Relaxed surfaces of Hg2TaGaO6 (R-3)

Miller indices refer to the conventional cell with roughly a = 5.4 Å, c = 13.8 Å. A slab's termination, or an adsorbate's site, needn't be the most stable one. Unless it was free, the lattice is the bulk crystal's, which may come from another functional.

A (10-14) slab (4 Ga, 8 Hg, 24 O and 4 Ta atoms), relaxed in r2SCAN+rVV10:
40
Lattice="5.4159 0 0 0 7.7396 0 0 0 26.4445" pbc="T T F"
O 1.624 3.355 7.606
O 1.766 7.306 8.035
O 3.873 5.016 8.154
Hg 0.004 2.429 8.276
Hg 0.143 6.153 8.281
O 3.523 2.006 8.962
Ta 2.779 3.834 9.1
Ga 2.749 0.274 9.354
O 1.233 4.023 10.174
O 4.296 7.457 10.169
O 1.59 0.656 10.723
O 3.833 4.232 10.766
Ta 5.37 0.122 11.749
O 5.007 2.082 11.831
Ga 0.062 4.032 11.781
Hg 2.736 5.804 11.932
O 0.498 5.984 11.87
Hg 2.761 2.112 12.013
O 3.795 7.533 12.933
O 1.601 3.697 12.982
O 1.107 0.413 13.462
O 4.328 4.316 13.512
Hg 5.363 1.997 14.431
Hg 5.388 6.045 14.512
O 3.117 2.028 14.614
O 2.21 5.865 14.575
Ga 2.646 0.078 14.663
Ta 2.754 3.987 14.695
O 1.118 3.454 15.721
O 4.291 7.617 15.678
O 1.475 0.086 16.271
O 3.828 4.392 16.276
Ga 5.375 3.836 17.09
Ta 5.345 0.276 17.344
O 4.601 2.103 17.483
Hg 2.704 1.68 18.169
Hg 2.565 5.696 18.164
O 4.251 6.833 18.29
O 0.942 4.543 18.409
O 1.084 0.755 18.839

A (11-20) slab (4 Ga, 8 Hg, 24 O and 4 Ta atoms), relaxed in r2SCAN+rVV10 with the first 16 atoms held:
40
Lattice="5.5289 0 0 0.2237 7.7364 0 0 0 25.2606" pbc="T T F"
O 0.059 1.938 10.803
Ta 0 0 11.276
Hg 2.79 1.913 11.276
Ga 0.112 3.868 11.276
Hg 2.962 5.823 11.276
O 5.694 5.799 11.75
O 3.911 0.336 12.395
O 1.722 3.528 12.392
O 1.154 0.34 12.868
O 4.495 3.532 12.866
O 2.935 5.806 13.511
Ga 2.764 0 13.984
Hg 0.086 1.955 13.984
Ta 2.876 3.868 13.984
Hg 5.667 5.782 13.984
O 2.818 1.93 14.458
O 4.645 3.493 7.627
O 1.335 7.696 7.591
Hg 0.115 1.728 7.836
O 3.161 5.714 8.102
Hg 0.253 5.838 8.346
Ta 3.087 3.889 8.722
Ga 2.891 7.651 8.706
O 2.753 1.91 8.803
O 1.28 4.235 9.551
O 4.596 7.421 9.633
O 4.008 4.125 10.308
O 1.882 7.382 10.265
O 1.218 4.222 14.996
O 4.621 7.48 14.953
O 4.033 4.183 15.627
O 1.82 7.37 15.71
O 0.124 1.958 16.458
Ta 5.542 7.715 16.539
Ga 0.209 3.953 16.555
Hg 2.847 5.766 16.914
O 5.468 5.89 17.159
Hg 2.762 2.14 17.425
O 3.76 0.375 17.633
O 1.765 3.909 17.67

A (01-12) slab (3 Ga, 6 Hg, 18 O and 3 Ta atoms), relaxed in r2SCAN+rVV10:
30
Lattice="5.4159 0 0 0 5.5289 0 0 0 26.5458" pbc="T T F"
O 3.299 3.075 7.451
Hg 5.196 2.475 7.688
O 1.247 1.556 8.803
O 1.314 4.379 8.98
Ta 2.612 3.059 9.248
Ga 0.032 0.133 9.593
O 4.001 1.409 9.733
O 4.139 4.216 9.819
Hg 2.805 0.288 11.269
O 2.174 2.878 11.27
Hg 5.386 2.97 11.335
O 0.595 0.181 11.378
O 4.243 1.796 12.909
O 3.884 4.545 12.867
Ta 0 0.224 13.273
Ga 2.708 2.988 13.273
O 1.172 4.181 13.636
O 1.532 1.431 13.679
O 4.821 0.266 15.167
Hg 0.029 3.007 15.211
Hg 2.611 0.159 15.277
O 3.242 3.098 15.276
O 1.277 1.761 16.727
O 1.415 4.567 16.813
Ga 5.384 0.315 16.953
Ta 2.804 2.917 17.298
O 4.102 1.598 17.566
O 4.169 4.42 17.743
Hg 0.22 3.501 18.858
O 2.117 2.901 19.095

A (01-12) slab (5 Ga, 10 Hg, 30 O and 5 Ta atoms), relaxed in r2SCAN+rVV10 with the first 18 atoms held:
50
Lattice="5.4159 0 0 0 5.5289 0 0 0 34.2822" pbc="T T F"
O 1.592 1.378 13.613
O 1.118 4.134 13.609
Hg 2.708 0.31 15.228
O 4.942 0.282 15.211
Hg 0 3.014 15.186
O 3.182 3.041 15.203
O 1.116 1.946 16.801
O 1.59 4.718 16.805
Ga 0 0.336 17.141
Ta 2.708 3.1 17.141
O 3.826 1.482 17.477
O 4.3 4.254 17.481
O 0.474 0.389 19.072
Hg 2.708 0.361 19.055
Hg 0 3.186 19.096
O 2.234 3.159 19.079
O 4.298 2.066 20.673
O 3.824 4.822 20.669
O 3.302 3.069 7.438
Hg 5.197 2.464 7.682
O 1.247 1.554 8.805
O 1.321 4.378 8.973
Ta 2.617 3.058 9.234
Ga 0.034 0.126 9.6
O 3.996 1.396 9.726
O 4.149 4.202 9.811
Hg 2.794 0.297 11.259
O 2.185 2.883 11.258
Hg 5.389 2.966 11.321
O 0.585 0.161 11.383
O 4.282 1.822 12.917
O 3.843 4.583 12.896
Ga 2.693 2.997 13.222
Ta 5.409 0.216 13.301
Ta 0.007 0.455 20.981
Ga 2.723 3.203 21.06
O 1.573 1.617 21.386
O 1.134 4.378 21.365
O 4.831 0.51 22.899
Hg 2.622 0.375 23.023
Hg 0.027 3.234 22.961
O 3.231 3.317 23.024
O 1.267 1.998 24.471
O 1.42 4.804 24.557
Ga 5.382 0.545 24.683
Ta 2.799 3.142 25.048
O 4.095 1.822 25.309
O 4.169 4.646 25.477
Hg 0.218 3.736 26.6
O 2.114 3.131 26.844
